Relaxed structures from a DFT study of Mg at the Σ7 (21-30)[0001] symmetric tilt grain boundary in hcp Ru

They can include metastable forms and reference structures, such as a clean host or a free molecule. Learned potentials proposed many of the starting structures, and made any amorphous part.

A periodic cell (MgRu95), relaxed in r2SCAN:
96
Lattice="10.8164 0 0 -5.4082 9.3673 0 0 0 12.787" pbc="T T T"
Mg -0.002 1.561 1.063
Ru 2.738 1.565 1.065
Ru 5.406 1.556 1.064
Ru 8.074 1.565 1.064
Ru -1.375 3.931 1.064
Ru 1.372 3.931 1.065
Ru 4.05 3.9 1.064
Ru 6.762 3.9 1.064
Ru -2.701 6.247 1.064
Ru -0.001 6.238 1.064
Ru 2.697 6.247 1.064
Ru 5.407 6.25 1.064
Ru -4.044 8.554 1.064
Ru -1.359 8.589 1.064
Ru 1.356 8.589 1.064
Ru 4.04 8.553 1.064
Ru 1.363 0.773 3.244
Ru 4.056 0.781 3.201
Ru 6.756 0.781 3.201
Ru 9.449 0.774 3.243
Ru -0.002 3.136 3.242
Ru 2.695 3.119 3.189
Ru 5.406 3.122 3.197
Ru 8.116 3.118 3.189
Ru -1.356 5.465 3.201
Ru 1.352 5.465 3.201
Ru 4.054 5.465 3.197
Ru 6.758 5.465 3.197
Ru -2.706 7.804 3.2
Ru -0.003 7.806 3.195
Ru 2.702 7.804 3.201
Ru 5.406 7.813 3.189
Ru -0.002 1.561 5.32
Ru 2.708 1.563 5.334
Ru 5.406 1.563 5.329
Ru 8.104 1.563 5.334
Ru -1.36 3.907 5.333
Ru 1.355 3.907 5.334
Ru 4.051 3.901 5.324
Ru 6.761 3.901 5.324
Ru -2.708 6.244 5.329
Ru -0.002 6.245 5.325
Ru 2.703 6.244 5.329
Ru 5.406 6.247 5.325
Ru -4.057 8.579 5.334
Ru -1.354 8.586 5.325
Ru 1.349 8.586 5.325
Ru 4.053 8.579 5.333
Ru 1.349 0.781 7.458
Ru 4.057 0.78 7.458
Ru 6.755 0.78 7.458
Ru 9.463 0.781 7.457
Ru -0.002 3.121 7.458
Ru 2.701 3.122 7.458
Ru 5.406 3.124 7.458
Ru 8.11 3.122 7.457
Ru -1.355 5.466 7.457
Ru 1.351 5.467 7.458
Ru 4.055 5.464 7.458
Ru 6.758 5.464 7.457
Ru -2.704 7.804 7.458
Ru -0.003 7.806 7.458
Ru 2.7 7.804 7.458
Ru 5.405 7.805 7.458
Ru -0.002 1.561 9.595
Ru 2.709 1.563 9.581
Ru 5.406 1.563 9.586
Ru 8.104 1.564 9.582
Ru -1.36 3.907 9.582
Ru 1.355 3.906 9.582
Ru 4.052 3.9 9.591
Ru 6.761 3.901 9.591
Ru -2.708 6.243 9.586
Ru -0.002 6.245 9.591
Ru 2.704 6.244 9.586
Ru 5.407 6.247 9.591
Ru -4.057 8.579 9.582
Ru -1.353 8.586 9.59
Ru 1.35 8.585 9.591
Ru 4.053 8.579 9.582
Ru 1.364 0.773 11.671
Ru 4.056 0.781 11.714
Ru 6.756 0.781 11.714
Ru 9.449 0.773 11.672
Ru -0.003 3.137 11.673
Ru 2.695 3.118 11.726
Ru 5.406 3.122 11.718
Ru 8.117 3.119 11.726
Ru -1.356 5.465 11.714
Ru 1.352 5.465 11.714
Ru 4.054 5.465 11.717
Ru 6.758 5.465 11.718
Ru -2.706 7.804 11.714
Ru -0.002 7.806 11.72
Ru 2.703 7.804 11.715
Ru 5.406 7.813 11.726

A periodic cell (MgRu96), relaxed in r2SCAN:
97
Lattice="10.8164 0 0 -5.4082 9.3673 0 0 0 12.787" pbc="T T T"
Ru 5.449 1.449 1.129
Ru 8.142 1.445 1.124
Ru -1.316 3.79 1.105
Ru 1.365 3.782 1.119
Ru 4.101 3.794 1.133
Ru 6.799 3.789 1.103
Ru -2.668 6.125 1.106
Ru 0.025 6.124 1.099
Ru 2.731 6.133 1.104
Ru 5.439 6.126 1.125
Ru -1.334 8.457 1.118
Ru 1.386 8.462 1.103
Ru 4.099 8.475 1.1
Ru 2.741 1.449 1.171
Ru -0.039 1.495 1.246
Ru -4.013 8.379 1.248
Ru 1.389 0.665 3.238
Ru 4.098 0.659 3.243
Ru 6.809 0.652 3.23
Ru 0.009 3.021 3.248
Ru 2.737 3.018 3.242
Ru 5.448 3.012 3.207
Ru 8.142 3.011 3.235
Ru -1.326 5.342 3.231
Ru 6.796 5.343 3.237
Ru 1.383 5.364 3.22
Ru 4.087 5.366 3.233
Ru -2.672 7.66 3.246
Ru 0.047 7.679 3.217
Ru 2.74 7.693 3.224
Ru 9.477 0.649 3.27
Ru 5.417 7.678 3.271
Ru 5.503 1.478 5.296
Ru 1.313 3.819 5.269
Ru 4.141 3.819 5.303
Ru 0.031 6.127 5.338
Ru -1.331 8.381 5.264
Ru 0.041 1.452 5.367
Ru 2.746 1.452 5.358
Ru 8.158 1.452 5.361
Ru -1.331 3.79 5.367
Ru 6.786 3.782 5.359
Ru -2.673 6.117 5.367
Ru 2.733 6.144 5.356
Ru 5.453 6.135 5.364
Ru -4.014 8.472 5.367
Ru 1.394 8.458 5.356
Ru 4.086 8.467 5.365
Ru 4.337 0.441 7.212
Ru 2.666 3.317 7.236
Ru 1.355 0.646 7.455
Ru 6.838 0.667 7.472
Ru 9.511 0.664 7.48
Ru 0.042 3.018 7.495
Ru 5.459 3.018 7.495
Ru 8.13 3.007 7.503
Ru 6.789 5.338 7.503
Ru -1.307 5.356 7.501
Ru 1.342 5.382 7.502
Ru 4.112 5.383 7.473
Ru 0.038 7.632 7.505
Ru -2.66 7.696 7.498
Ru 2.746 7.695 7.5
Ru 5.449 7.704 7.485
Ru 3.361 1.777 8.714
Ru 8.142 1.435 9.611
Ru -0.076 1.456 9.584
Ru -1.315 3.786 9.62
Ru 1.401 3.779 9.65
Ru 6.81 3.796 9.645
Ru -2.67 6.135 9.619
Ru 0.034 6.13 9.65
Ru 2.744 6.112 9.635
Ru 5.432 6.132 9.61
Ru -4.061 8.382 9.595
Ru 1.376 8.484 9.635
Ru 4.091 8.473 9.628
Ru 5.571 1.426 9.706
Ru 4.132 3.904 9.697
Ru -1.329 8.496 9.653
Ru 2.237 1.203 10.403
Ru -1.328 5.344 11.747
Ru 6.811 0.666 11.797
Ru 9.389 0.658 11.765
Ru 0.037 3.019 11.755
Ru 5.44 3.007 11.781
Ru 8.159 2.999 11.766
Ru 1.382 5.34 11.771
Ru 4.101 5.361 11.793
Ru 6.793 5.364 11.765
Ru 5.381 7.598 11.763
Ru -2.654 7.678 11.757
Ru 0.021 7.697 11.768
Ru 2.735 7.689 11.759
Ru 4.157 0.638 11.855
Ru 2.753 3.093 11.862
Mg 1.044 0.454 12.143

A periodic cell (Ru96), relaxed in r2SCAN:
96
Lattice="10.8164 0 0 -5.4082 9.3673 0 0 0 12.787" pbc="T T T"
Ru 0.05 1.455 1.079
Ru 2.755 1.455 1.079
Ru 5.459 1.455 1.079
Ru 8.163 1.455 1.079
Ru -1.302 3.797 1.079
Ru 1.403 3.797 1.079
Ru 4.107 3.797 1.079
Ru 6.811 3.797 1.079
Ru -2.654 6.139 1.079
Ru 0.051 6.139 1.079
Ru 2.755 6.139 1.079
Ru 5.459 6.139 1.079
Ru -4.006 8.48 1.079
Ru -1.302 8.48 1.079
Ru 1.403 8.48 1.079
Ru 4.107 8.48 1.079
Ru 1.402 0.675 3.21
Ru 4.106 0.675 3.21
Ru 6.811 0.675 3.21
Ru 9.515 0.675 3.21
Ru 0.05 3.017 3.21
Ru 2.754 3.017 3.21
Ru 5.458 3.017 3.21
Ru 8.162 3.017 3.21
Ru -1.302 5.358 3.21
Ru 1.402 5.359 3.21
Ru 4.106 5.358 3.21
Ru 6.811 5.358 3.21
Ru -2.654 7.7 3.21
Ru 0.05 7.7 3.21
Ru 2.754 7.7 3.21
Ru 5.458 7.7 3.21
Ru 0.051 1.455 5.341
Ru 2.755 1.455 5.341
Ru 5.459 1.455 5.341
Ru 8.163 1.455 5.341
Ru -1.302 3.797 5.341
Ru 1.403 3.797 5.341
Ru 4.107 3.797 5.341
Ru 6.811 3.797 5.341
Ru -2.654 6.138 5.341
Ru 0.051 6.138 5.341
Ru 2.755 6.138 5.341
Ru 5.459 6.138 5.341
Ru -4.006 8.48 5.341
Ru -1.302 8.48 5.341
Ru 1.402 8.48 5.341
Ru 4.107 8.48 5.341
Ru 1.402 0.675 7.473
Ru 4.106 0.675 7.472
Ru 6.811 0.675 7.472
Ru 9.514 0.675 7.472
Ru 0.05 3.017 7.472
Ru 2.754 3.017 7.472
Ru 5.458 3.017 7.472
Ru 8.162 3.017 7.472
Ru -1.302 5.358 7.472
Ru 1.402 5.359 7.472
Ru 4.106 5.358 7.472
Ru 6.811 5.359 7.472
Ru -2.654 7.7 7.472
Ru 0.05 7.7 7.472
Ru 2.754 7.7 7.472
Ru 5.458 7.7 7.472
Ru 0.051 1.455 9.604
Ru 2.755 1.455 9.604
Ru 5.459 1.455 9.604
Ru 8.163 1.455 9.604
Ru -1.302 3.797 9.604
Ru 1.403 3.797 9.604
Ru 4.107 3.797 9.604
Ru 6.811 3.797 9.604
Ru -2.654 6.138 9.604
Ru 0.05 6.139 9.604
Ru 2.755 6.138 9.604
Ru 5.459 6.139 9.604
Ru -4.006 8.48 9.604
Ru -1.302 8.48 9.604
Ru 1.402 8.48 9.604
Ru 4.107 8.48 9.604
Ru 1.402 0.675 11.734
Ru 4.106 0.675 11.735
Ru 6.811 0.675 11.735
Ru 9.515 0.675 11.735
Ru 0.05 3.017 11.735
Ru 2.754 3.017 11.735
Ru 5.458 3.017 11.735
Ru 8.162 3.017 11.735
Ru -1.302 5.358 11.735
Ru 1.402 5.359 11.735
Ru 4.106 5.358 11.735
Ru 6.811 5.359 11.735
Ru -2.654 7.7 11.735
Ru 0.05 7.7 11.735
Ru 2.754 7.7 11.735
Ru 5.458 7.7 11.735

A periodic cell (MgRu107), relaxed in r2SCAN with the first 16 atoms held:
108
Lattice="4.2623 7.1544 0 -4.2623 7.1544 0 0 0 24.4834" pbc="T T T"
Ru 1.066 2.713 0.559
Ru -1.065 4.311 0.594
Ru 1.066 9.867 0.559
Ru -1.065 11.465 0.594
Ru -3.196 7.284 0.99
Ru 1.066 7.285 0.99
Ru -1.065 8.839 1.774
Ru 3.197 8.84 1.774
Ru 1.066 2.329 22.514
Ru 1.066 9.484 22.514
Ru -1.065 6.449 23.426
Ru 3.197 6.448 23.426
Ru 1.066 4.989 23.677
Ru 1.066 12.144 23.677
Ru -1.065 8.812 23.876
Ru 3.197 8.812 23.876
Ru 1.066 4.817 2.063
Ru 1.066 11.971 2.063
Ru -1.065 6.303 2.332
Ru 3.197 6.303 2.334
Ru 1.066 2.24 3.124
Ru 1.066 9.395 3.124
Ru -1.066 3.789 3.296
Ru -1.066 10.943 3.296
Ru -3.196 6.852 3.824
Ru 1.066 6.852 3.824
Ru -1.065 8.369 4.28
Ru 3.197 8.367 4.279
Ru 1.067 4.302 4.766
Ru 1.065 11.456 4.766
Ru -1.065 5.842 5.024
Ru 3.197 5.843 5.027
Ru -3.197 8.89 5.726
Ru 1.066 8.889 5.726
Ru -1.065 3.271 5.968
Ru -1.065 10.423 5.975
Ru -3.197 6.355 6.509
Ru 1.065 6.355 6.509
Ru -1.065 7.881 6.91
Ru 3.197 7.879 6.905
Ru 1.066 3.798 7.431
Ru 1.064 10.953 7.431
Ru -1.065 5.332 7.659
Ru -1.066 12.485 7.664
Ru -3.197 8.41 8.385
Ru 1.065 8.41 8.385
Ru -1.066 2.783 8.66
Ru -1.066 9.942 8.664
Ru -3.2 5.847 9.095
Ru 1.07 5.847 9.095
Ru -1.066 7.36 9.519
Ru 3.197 7.365 9.522
Ru 1.082 3.288 10.131
Ru 1.049 10.442 10.132
Ru -1.066 4.823 10.256
Ru -1.066 12.006 10.294
Ru -3.158 7.863 11.109
Ru 1.027 7.863 11.109
Ru -1.066 2.27 11.315
Ru -1.066 9.365 11.428
Ru -3.173 5.516 11.63
Ru 1.039 5.517 11.63
Ru 1.037 2.818 12.831
Ru -1.066 4.438 12.803
Ru 1.094 9.972 12.831
Ru -1.065 11.598 12.82
Mg 3.196 7.155 12.904
Ru -1.066 7.016 13.242
Ru -3.168 5.481 14.027
Ru 1.038 5.481 14.027
Ru -1.065 9.499 14.307
Ru -1.066 2.349 14.363
Ru -3.164 7.97 14.621
Ru 1.031 7.97 14.622
Ru -1.065 4.9 15.383
Ru -1.065 12.077 15.382
Ru 1.073 3.369 15.558
Ru 1.057 10.524 15.559
Ru -1.066 7.455 16.099
Ru 3.197 7.44 16.151
Ru -3.19 5.94 16.544
Ru 1.058 5.94 16.544
Ru -1.066 2.852 17.023
Ru -1.065 10.024 17.019
Ru -3.192 8.477 17.288
Ru 1.061 8.476 17.288
Ru -1.066 5.428 17.998
Ru 3.197 5.424 17.999
Ru 1.064 3.89 18.242
Ru 1.068 11.044 18.241
Ru -1.066 7.963 18.77
Ru 3.196 7.963 18.759
Ru -3.194 6.44 19.175
Ru 1.063 6.44 19.175
Ru -1.066 3.366 19.703
Ru -1.066 10.517 19.697
Ru 1.065 1.832 19.921
Ru 1.067 8.987 19.921
Ru -1.066 5.912 20.65
Ru 3.197 5.912 20.651
Ru 1.067 4.385 20.924
Ru 1.065 11.539 20.924
Ru -1.065 8.473 21.354
Ru 3.197 8.469 21.355
Ru -3.197 6.957 21.802
Ru 1.066 6.957 21.803
Ru -1.065 3.902 22.403
Ru -1.065 11.055 22.404

A periodic cell (MgRu107), relaxed in r2SCAN with the first 16 atoms held:
108
Lattice="4.2623 7.1544 0 -4.2623 7.1544 0 0 0 24.4834" pbc="T T T"
Ru 1.066 2.713 0.559
Ru -1.065 4.311 0.594
Ru 1.066 9.867 0.559
Ru -1.065 11.465 0.594
Ru -3.196 7.284 0.99
Ru 1.066 7.285 0.99
Ru -1.065 8.839 1.774
Ru 3.197 8.84 1.774
Ru 1.066 2.329 22.514
Ru 1.066 9.484 22.514
Ru -1.065 6.449 23.426
Ru 3.197 6.448 23.426
Ru 1.066 4.989 23.677
Ru 1.066 12.144 23.677
Ru -1.065 8.812 23.876
Ru 3.197 8.812 23.876
Ru 1.065 4.803 2.069
Ru 1.068 11.958 2.068
Ru -1.065 6.291 2.339
Ru 3.197 6.29 2.341
Ru 1.067 2.205 3.127
Ru 1.065 9.359 3.127
Ru -1.065 3.759 3.297
Ru -1.065 10.917 3.292
Ru -3.198 6.817 3.835
Ru 1.07 6.817 3.835
Ru -1.065 8.326 4.298
Ru 3.198 8.328 4.287
Ru 1.069 4.253 4.774
Ru 1.064 11.407 4.774
Ru -1.064 5.794 5.025
Ru 3.198 5.799 5.031
Ru -3.199 8.836 5.743
Ru 1.07 8.836 5.743
Ru -1.064 3.227 6.002
Ru -1.064 10.364 5.999
Ru -3.196 6.295 6.51
Ru 1.067 6.295 6.51
Ru -1.064 7.8 6.877
Ru 3.198 7.804 6.915
Ru 1.062 3.738 7.45
Ru 1.071 10.893 7.449
Ru -1.064 5.27 7.662
Ru -1.064 12.407 7.659
Ru -3.225 8.31 8.399
Ru 1.097 8.31 8.398
Ru -1.064 2.684 8.673
Ru -1.064 9.863 8.656
Ru -3.247 5.786 9.083
Ru 1.118 5.786 9.083
Ru 3.198 7.319 9.623
Mg -1.064 7.317 9.858
Ru 1.097 3.15 10.157
Ru -1.064 4.673 10.221
Ru 1.038 10.305 10.157
Ru -1.064 11.912 10.284
Ru -3.29 7.912 11.379
Ru 1.162 7.912 11.379
Ru -1.064 2.266 11.458
Ru -1.064 9.39 11.538
Ru -3.127 5.505 11.576
Ru 0.999 5.506 11.575
Ru -1.064 4.534 12.811
Ru -1.064 11.688 12.79
Ru 1.065 2.962 12.866
Ru 1.07 10.117 12.866
Ru -1.064 7.102 13.248
Ru 3.198 7.104 13.301
Ru -3.204 5.546 13.996
Ru 1.075 5.546 13.996
Ru -1.064 2.438 14.33
Ru -1.064 9.584 14.321
Ru -3.2 8.086 14.577
Ru 1.072 8.086 14.577
Ru -1.064 4.991 15.372
Ru -1.064 12.152 15.368
Ru 1.069 3.455 15.557
Ru 1.065 10.61 15.557
Ru -1.064 7.532 16.069
Ru 3.198 7.534 16.078
Ru -3.192 6.011 16.525
Ru 1.065 6.011 16.525
Ru -1.064 2.924 17.023
Ru -1.064 10.078 17.024
Ru -3.194 8.536 17.279
Ru 1.066 8.536 17.279
Ru -1.065 5.48 17.986
Ru 3.198 5.482 17.981
Ru 1.067 3.948 18.235
Ru 1.066 11.102 18.236
Ru -1.065 8.011 18.755
Ru 3.197 8.013 18.758
Ru -3.196 6.484 19.169
Ru 1.067 6.484 19.169
Ru -1.065 3.406 19.689
Ru -1.065 10.56 19.688
Ru 1.067 1.875 19.911
Ru 1.067 9.029 19.911
Ru -1.065 5.939 20.647
Ru 3.197 5.938 20.646
Ru 1.067 4.41 20.924
Ru 1.066 11.564 20.924
Ru -1.065 8.5 21.344
Ru 3.198 8.499 21.344
Ru -3.196 6.976 21.799
Ru 1.066 6.977 21.799
Ru -1.065 3.91 22.403
Ru -1.065 11.064 22.402

A periodic cell (MgRu107), relaxed in r2SCAN with the first 16 atoms held:
108
Lattice="4.2623 7.1544 0 -4.2623 7.1544 0 0 0 24.4834" pbc="T T T"
Ru 1.066 2.713 0.559
Ru -1.065 4.311 0.594
Ru 1.066 9.867 0.559
Ru -1.065 11.465 0.594
Ru -3.196 7.284 0.99
Ru 1.066 7.285 0.99
Ru -1.065 8.839 1.774
Ru 3.197 8.84 1.774
Ru 1.066 2.329 22.514
Ru 1.066 9.484 22.514
Ru -1.065 6.449 23.426
Ru 3.197 6.448 23.426
Ru 1.066 4.989 23.677
Ru 1.066 12.144 23.677
Ru -1.065 8.812 23.876
Ru 3.197 8.812 23.876
Ru 1.066 4.806 2.073
Ru 1.066 11.961 2.072
Ru -1.065 6.295 2.342
Ru 3.195 6.294 2.342
Ru 1.066 2.217 3.131
Ru 1.066 9.372 3.129
Ru -1.066 3.768 3.302
Ru -1.066 10.922 3.301
Ru -3.197 6.829 3.833
Ru 1.066 6.83 3.838
Ru -1.065 8.343 4.29
Ru 3.197 8.343 4.29
Ru 1.066 4.271 4.771
Ru 1.065 11.425 4.771
Ru -1.064 5.811 5.031
Ru 3.196 5.812 5.032
Ru 1.065 8.85 5.746
Ru -3.197 8.849 5.75
Ru -1.069 3.236 5.988
Ru -1.062 10.39 5.989
Ru -3.197 6.315 6.51
Ru 1.065 6.315 6.52
Ru -1.064 7.828 6.927
Ru 3.194 7.828 6.927
Ru 1.065 3.759 7.442
Ru 1.065 10.917 7.457
Ru -1.071 5.287 7.669
Ru -1.06 12.441 7.669
Ru 1.065 8.349 8.408
Ru -3.197 8.354 8.381
Ru -1.062 2.718 8.675
Ru -1.071 9.872 8.675
Ru -3.197 5.832 9.107
Ru 1.065 5.776 9.105
Ru -1.032 7.329 9.63
Ru 3.162 7.329 9.63
Ru 1.065 3.243 10.124
Ru 1.065 10.364 10.123
Ru -1.058 4.763 10.25
Ru -1.075 11.918 10.25
Ru 1.066 7.945 11.28
Ru -1.109 2.27 11.431
Mg -3.197 7.904 11.411
Ru -1.023 9.423 11.432
Ru -3.198 5.387 11.577
Ru 1.064 5.514 11.61
Ru -1.066 4.525 12.818
Ru 1.065 10.097 12.85
Ru -1.067 11.679 12.818
Ru 1.065 3.01 12.883
Ru -0.981 7.086 13.173
Ru 3.109 7.087 13.172
Ru 1.065 5.512 14.014
Ru -3.198 5.585 13.98
Ru -1.06 2.405 14.306
Ru -1.073 9.559 14.306
Ru -3.198 8.07 14.569
Ru 1.064 8.077 14.579
Ru -1.076 4.97 15.377
Ru -1.057 12.125 15.378
Ru 1.064 10.596 15.538
Ru 1.064 3.43 15.566
Ru -1.066 7.513 16.068
Ru 3.196 7.513 16.069
Ru -3.197 5.995 16.531
Ru 1.065 5.994 16.524
Ru -1.07 2.909 17.016
Ru -1.062 10.063 17.017
Ru -3.197 8.52 17.271
Ru 1.065 8.519 17.268
Ru -1.065 5.468 17.985
Ru 3.196 5.468 17.984
Ru 1.065 3.935 18.235
Ru 1.065 11.09 18.232
Ru -1.066 7.999 18.75
Ru 3.196 7.999 18.75
Ru -3.197 6.471 19.167
Ru 1.065 6.475 19.168
Ru -1.067 3.394 19.687
Ru -1.065 10.549 19.686
Ru 1.065 1.863 19.907
Ru 1.066 9.019 19.908
Ru -1.066 5.932 20.645
Ru 3.197 5.932 20.645
Ru 1.065 4.402 20.92
Ru 1.066 11.558 20.921
Ru -1.065 8.493 21.343
Ru 3.197 8.493 21.343
Ru -3.197 6.972 21.797
Ru 1.066 6.972 21.797
Ru -1.065 3.909 22.401
Ru -1.065 11.063 22.401

A periodic cell (MgRu107), relaxed in r2SCAN with the first 16 atoms held:
108
Lattice="4.2623 7.1544 0 -4.2623 7.1544 0 0 0 24.4834" pbc="T T T"
Ru 1.066 2.713 0.559
Ru -1.065 4.311 0.594
Ru 1.066 9.867 0.559
Ru -1.065 11.465 0.594
Ru -3.196 7.284 0.99
Ru 1.066 7.285 0.99
Ru -1.065 8.839 1.774
Ru 3.197 8.84 1.774
Ru 1.066 2.329 22.514
Ru 1.066 9.484 22.514
Ru -1.065 6.449 23.426
Ru 3.197 6.448 23.426
Ru 1.066 4.989 23.677
Ru 1.066 12.144 23.677
Ru -1.065 8.812 23.876
Ru 3.197 8.812 23.876
Ru 1.066 4.827 2.066
Ru 1.066 11.982 2.066
Ru -1.066 6.314 2.336
Ru 3.197 6.314 2.337
Ru 1.066 2.268 3.13
Ru 1.066 9.421 3.13
Ru -1.065 3.81 3.298
Ru -1.065 10.965 3.298
Ru -3.196 6.882 3.829
Ru 1.066 6.883 3.829
Ru -1.065 8.406 4.295
Ru 3.198 8.407 4.295
Ru 1.066 4.34 4.771
Ru 1.066 11.495 4.771
Ru -1.065 5.88 5.035
Ru 3.197 5.88 5.035
Ru 1.066 1.79 5.739
Ru 1.066 8.947 5.737
Ru -1.066 3.324 5.987
Ru -1.065 10.478 5.987
Ru -3.197 6.408 6.521
Ru 1.066 6.411 6.52
Ru -1.064 7.936 6.913
Ru 3.197 7.936 6.913
Ru 1.066 3.868 7.439
Ru 1.066 11.023 7.441
Ru -1.064 5.399 7.69
Ru 3.197 5.399 7.69
Ru -3.197 8.466 8.397
Ru 1.066 8.465 8.4
Ru -1.069 2.852 8.658
Ru -1.062 10.006 8.658
Ru -3.197 5.944 9.132
Ru 1.066 5.944 9.139
Ru -1.066 7.463 9.609
Ru 3.196 7.464 9.61
Ru 1.066 3.378 10.111
Ru 1.066 10.545 10.134
Ru -1.075 4.919 10.287
Ru -1.056 12.073 10.287
Ru -3.196 8.037 11.118
Ru 1.066 8.047 11.102
Ru -1.058 2.369 11.374
Ru -1.072 9.523 11.374
Ru 1.066 5.482 11.645
Ru -3.196 5.55 11.674
Ru -0.971 7.071 12.531
Ru 3.104 7.07 12.529
Ru 1.066 3 12.793
Ru -1.067 4.512 12.847
Ru 1.066 10.086 12.824
Ru -1.063 11.666 12.847
Ru 1.066 5.534 14.039
Ru -3.197 5.413 14.072
Ru -1.111 2.299 14.262
Mg -3.197 7.929 14.286
Ru -1.019 9.453 14.264
Ru 1.066 7.964 14.434
Ru -1.059 4.835 15.415
Ru -1.072 11.989 15.415
Ru 1.066 3.311 15.553
Ru 1.066 10.431 15.556
Ru -1.031 7.401 16.064
Ru 3.162 7.401 16.065
Ru -3.196 5.904 16.552
Ru 1.066 5.852 16.551
Ru -1.061 2.8 17.005
Ru -1.069 9.954 17.005
Ru -3.196 8.431 17.293
Ru 1.066 8.425 17.267
Ru -1.069 5.38 18.006
Ru 3.202 5.38 18.005
Ru 1.066 3.849 18.235
Ru 1.066 11.008 18.221
Ru -1.063 7.914 18.742
Ru 3.195 7.914 18.742
Ru -3.196 6.404 19.179
Ru 1.066 6.403 19.171
Ru -1.069 3.33 19.687
Ru -1.062 10.484 19.688
Ru -3.197 8.941 19.899
Ru 1.066 8.943 19.904
Ru -1.065 5.886 20.649
Ru 3.196 5.886 20.649
Ru 1.066 4.363 20.922
Ru 1.066 11.518 20.923
Ru -1.065 8.454 21.35
Ru 3.198 8.454 21.35
Ru -3.196 6.94 21.798
Ru 1.066 6.942 21.796
Ru -1.064 3.889 22.403
Ru -1.065 11.043 22.403

A periodic cell (MgRu107), relaxed in r2SCAN with the first 16 atoms held:
108
Lattice="4.2623 7.1544 0 -4.2623 7.1544 0 0 0 24.4834" pbc="T T T"
Ru 1.066 2.713 0.559
Ru -1.065 4.311 0.594
Ru 1.066 9.867 0.559
Ru -1.065 11.465 0.594
Ru -3.196 7.284 0.99
Ru 1.066 7.285 0.99
Ru -1.065 8.839 1.774
Ru 3.197 8.84 1.774
Ru 1.066 2.329 22.514
Ru 1.066 9.484 22.514
Ru -1.065 6.449 23.426
Ru 3.197 6.448 23.426
Ru 1.066 4.989 23.677
Ru 1.066 12.144 23.677
Ru -1.065 8.812 23.876
Ru 3.197 8.812 23.876
Ru 1.066 4.816 2.064
Ru 1.066 11.971 2.064
Ru -1.065 6.301 2.334
Ru 3.197 6.301 2.335
Ru 1.066 2.239 3.125
Ru 1.066 9.393 3.125
Ru -1.066 3.788 3.294
Ru -1.066 10.942 3.296
Ru -3.195 6.849 3.823
Ru 1.065 6.849 3.823
Ru -1.065 8.365 4.277
Ru 3.198 8.364 4.277
Ru 1.066 4.298 4.768
Ru 1.066 11.452 4.768
Ru -1.065 5.838 5.025
Ru 3.197 5.84 5.024
Ru -3.197 8.886 5.726
Ru 1.067 8.886 5.726
Ru -1.065 3.263 5.976
Ru -1.065 10.414 5.985
Ru -3.197 6.353 6.506
Ru 1.065 6.353 6.506
Ru -1.065 7.876 6.909
Ru 3.197 7.876 6.907
Ru 1.065 3.793 7.426
Ru 1.066 10.947 7.426
Ru -1.065 5.33 7.669
Ru -1.065 12.483 7.651
Ru -3.195 8.407 8.396
Ru 1.063 8.406 8.396
Ru -1.066 9.951 8.638
Ru -1.066 2.773 8.659
Ru -3.2 5.842 9.094
Ru 1.07 5.842 9.094
Ru -1.066 7.334 9.504
Ru 3.197 7.34 9.517
Ru 1.026 3.262 10.148
Ru 1.108 10.417 10.148
Ru -1.065 4.819 10.265
Ru -1.066 11.981 10.272
Ru -3.293 7.805 11.092
Ru 1.162 7.805 11.093
Ru -1.065 2.198 11.404
Mg -1.065 9.206 11.457
Ru -3.173 5.48 11.632
Ru 1.04 5.48 11.633
Ru -1.066 4.437 12.817
Ru -1.066 11.603 12.767
Ru 1.018 2.828 12.854
Ru 1.113 9.983 12.854
Ru -1.067 6.967 13.341
Ru 3.196 6.995 13.292
Ru -3.209 5.448 14.023
Ru 1.077 5.448 14.022
Ru -1.065 2.341 14.343
Ru -1.065 9.52 14.356
Ru -3.197 8.008 14.619
Ru 1.065 8.008 14.619
Ru -1.066 4.924 15.375
Ru -1.066 12.073 15.378
Ru 1.064 3.376 15.568
Ru 1.066 10.53 15.568
Ru -1.065 7.461 16.099
Ru 3.197 7.466 16.097
Ru -3.197 5.949 16.537
Ru 1.067 5.949 16.537
Ru -1.066 2.859 17.03
Ru -1.066 10.012 17.023
Ru -3.195 8.473 17.289
Ru 1.065 8.473 17.289
Ru -1.065 5.43 17.993
Ru 3.197 5.432 17.989
Ru 1.066 3.896 18.241
Ru 1.066 11.05 18.241
Ru -1.066 7.965 18.777
Ru 3.196 7.965 18.773
Ru -3.197 6.444 19.174
Ru 1.066 6.444 19.174
Ru -1.066 3.369 19.697
Ru -1.066 10.523 19.698
Ru 1.065 1.839 19.921
Ru 1.067 8.994 19.921
Ru -1.066 5.914 20.646
Ru 3.197 5.913 20.646
Ru 1.066 4.386 20.923
Ru 1.066 11.54 20.923
Ru -1.065 8.473 21.353
Ru 3.197 8.472 21.354
Ru -3.197 6.958 21.802
Ru 1.066 6.958 21.802
Ru -1.065 3.902 22.407
Ru -1.065 11.057 22.406
